Relaxed crystal structures

CoHfO3 (R-3), relaxed in r2SCAN+U:
{"group": "R-3", "cell": {"a": 5.339, "c": 14.056}, "sites": [["Co", "6c", 0, 0, 0.3584], ["Hf", "6c", 0, 0, 0.1443], ["O", "18f", 0.3038, 0.008, 0.2483]]}
